Relaxed structures from a DFT study of these cases:
- the reaction O-H* + HfCl4 → O-HfCl3* + HCl at a full inhibitor layer of methanesulfonic acid (bound by MeSO3H + OH* → CH3SO3* + H2O; 3.4 per nm²), less one molecule per cell, on amorphous SiO2 with 4.1 OH per nm²
- HfCl4 adsorbed on a full inhibitor layer of methanesulfonic acid (bound by MeSO3H + OH* → CH3SO3* + H2O; 3.4 per nm²), less one molecule per cell, on amorphous SiO2 with 4.1 OH per nm²
- the reaction [CH3O3S]* + HfCl4 → Cl* + [CH3O3S]HfCl3 at a full inhibitor layer of methanesulfonic acid (bound by MeSO3H + OH* → CH3SO3* + H2O; 3.4 per nm²), less one molecule per cell, on amorphous SiO2 with 4.1 OH per nm²
- the reaction O-H* + HfCl4 → O-HfCl3* + HCl at a full inhibitor layer of methanesulfonic acid (bound by MeSO3H + OH* → CH3SO3* + H2O; 3.4 per nm²) on amorphous SiO2 with 4.1 OH per nm²
- HfCl4 adsorbed on a full inhibitor layer of methanesulfonic acid (bound by MeSO3H + OH* → CH3SO3* + H2O; 3.4 per nm²) on amorphous SiO2 with 4.1 OH per nm²
- the reaction [CH3O3S]* + HfCl4 → Cl* + [CH3O3S]HfCl3 at a full inhibitor layer of methanesulfonic acid (bound by MeSO3H + OH* → CH3SO3* + H2O; 3.4 per nm²) on amorphous SiO2 with 4.1 OH per nm²

They can include metastable forms and reference structures, such as a clean host or a free molecule. Learned potentials proposed many of the starting structures, and made any amorphous part.

A slab (C4H20O68S4Si29), relaxed in r2SCAN+rVV10 with the first 34 atoms held:
125
Lattice="12.0481 0 0 -0.1842 12.0409 0 0 0 27.5" pbc="T T F"
H 6.495 8.504 6
H 1.397 2.37 6.221
H 5.891 4.253 6.189
H 11.44 11.547 6.235
O 0.269 11.591 6.618
O 0.771 2.226 6.933
O 8.161 3.645 7.092
H 10.633 4.226 7.212
Si 6.606 3.958 7.436
Si 6.571 8.685 7.449
Si 0.771 0.764 7.654
O 7.192 10.182 7.743
H 2.94 4.14 7.884
Si 9.444 3.98 8.027
O 5.941 2.668 8.148
O 7.549 7.546 8.092
O 5.076 8.57 8.086
O 2.237 0.405 8.21
O 6.488 5.182 8.481
O 9.145 0.083 8.704
O 11.695 0.874 8.784
O 9.067 5.368 8.81
O 3.884 10.753 8.875
O 9.703 2.679 8.951
Si 7.654 6.183 8.968
Si 7.948 10.878 9
Si 3.326 0.06 9.347
Si 10.2 1.178 9.301
Si 4.285 9.267 9.312
O 8.806 9.659 9.647
O 2.968 8.441 9.835
O 6.863 11.426 10.101
O 5.329 9.28 10.562
O 2.308 11.819 10.685
Si 3.005 4.295 9.331
O 3.007 5.891 9.461
O 4.47 1.165 9.657
Si 5.355 2.517 9.655
O 4.374 3.745 9.989
O 1.796 3.6 10.16
O 7.337 6.434 10.531
Si 2.854 7.022 10.571
O 6.547 2.643 10.752
O 10.335 1.096 10.905
Si 9.191 9.485 11.222
O 1.41 6.797 11.28
O 10.672 10.019 11.502
O 11.736 3.267 11.573
O 4.135 7.027 11.58
Si 1.305 3.303 11.679
O 9.02 7.967 11.746
Si 7.086 11.488 11.717
O 9.045 3.175 11.77
Si 10.453 2.357 11.927
Si 4.977 8.397 11.916
Si 7.595 2.46 11.966
Si 7.686 7.074 11.966
Si 2.006 0.282 12.141
O 7.911 0.881 12.064
O 8.164 10.364 12.092
O 1.978 1.921 12.221
O 0.307 11.835 12.321
O 6.412 7.937 12.493
O 1.695 4.577 12.648
Si 1.169 6.118 12.733
O 5.846 11.298 12.736
Si 11.418 10.631 12.799
O 4.001 9.226 12.89
O 7.987 5.938 13.076
O 2.757 11.578 13.229
O 11.691 6.147 13.319
O 0.258 9.383 13.329
O 10.734 1.803 13.414
O 7.029 2.882 13.43
O 1.916 7.167 13.739
O 10.336 11.25 13.869
H 5.166 5.969 14.039
Si 3.377 10.275 13.967
Si 1.151 8.496 14.343
Si 10.17 0.698 14.434
Si 5.923 11.37 14.399
Si 8.574 5.64 14.542
O 9.224 4.171 14.612
O 6.094 0.885 14.811
O 8.661 1.126 14.763
Si 7.278 1.96 14.756
Si 11.298 6.538 14.856
O 2.316 9.449 14.891
O 9.708 6.736 14.964
O 7.225 10.642 14.986
O 4.553 10.727 14.95
C 4.889 6.078 15.086
H 4.054 6.771 15.182
H 7.145 9.692 15.169
O 6.643 8.005 15.34
O 0.806 11.896 15.336
O 0.056 7.852 15.372
H 9.596 3.919 15.481
H 4.661 5.116 15.544
O 7.375 5.709 15.678
O 11.834 5.247 15.756
O 10.888 0.857 15.919
S 6.242 6.774 15.965
O 7.196 2.912 16.087
H 10.906 10.147 16.391
S 0.159 0.175 16.462
O 5.025 3.363 17.119
O 10.38 3.852 17.107
H 1.103 3.301 17.188
S 11.402 4.864 17.236
C 11.385 10.736 17.171
S 6.29 2.751 17.4
O 5.987 6.744 17.366
O 0.662 1.022 17.494
H 0.184 10.195 17.591
O 6.347 1.392 17.835
C 0.841 4.146 17.819
H 1.61 4.915 17.824
H 10.675 11.007 17.949
O 11.092 6.06 17.955
H 7.186 4.793 18.143
H 8.239 3.385 18.53
C 7.221 3.765 18.493
H 0.637 3.795 18.829
H 6.735 3.676 19.464
